Relaxed crystal structures

CrPd5As (P4/mmm), relaxed in r2SCAN:
{"group": "P4/mmm", "cell": {"a": 3.954, "c": 6.969}, "sites": [["Cr", "1a", 0, 0, 0], ["Pd", "1c", 0.5, 0.5, 0], ["Pd", "4i", 0, 0.5, 0.282], ["As", "1d", 0.5, 0.5, 0.5]]}
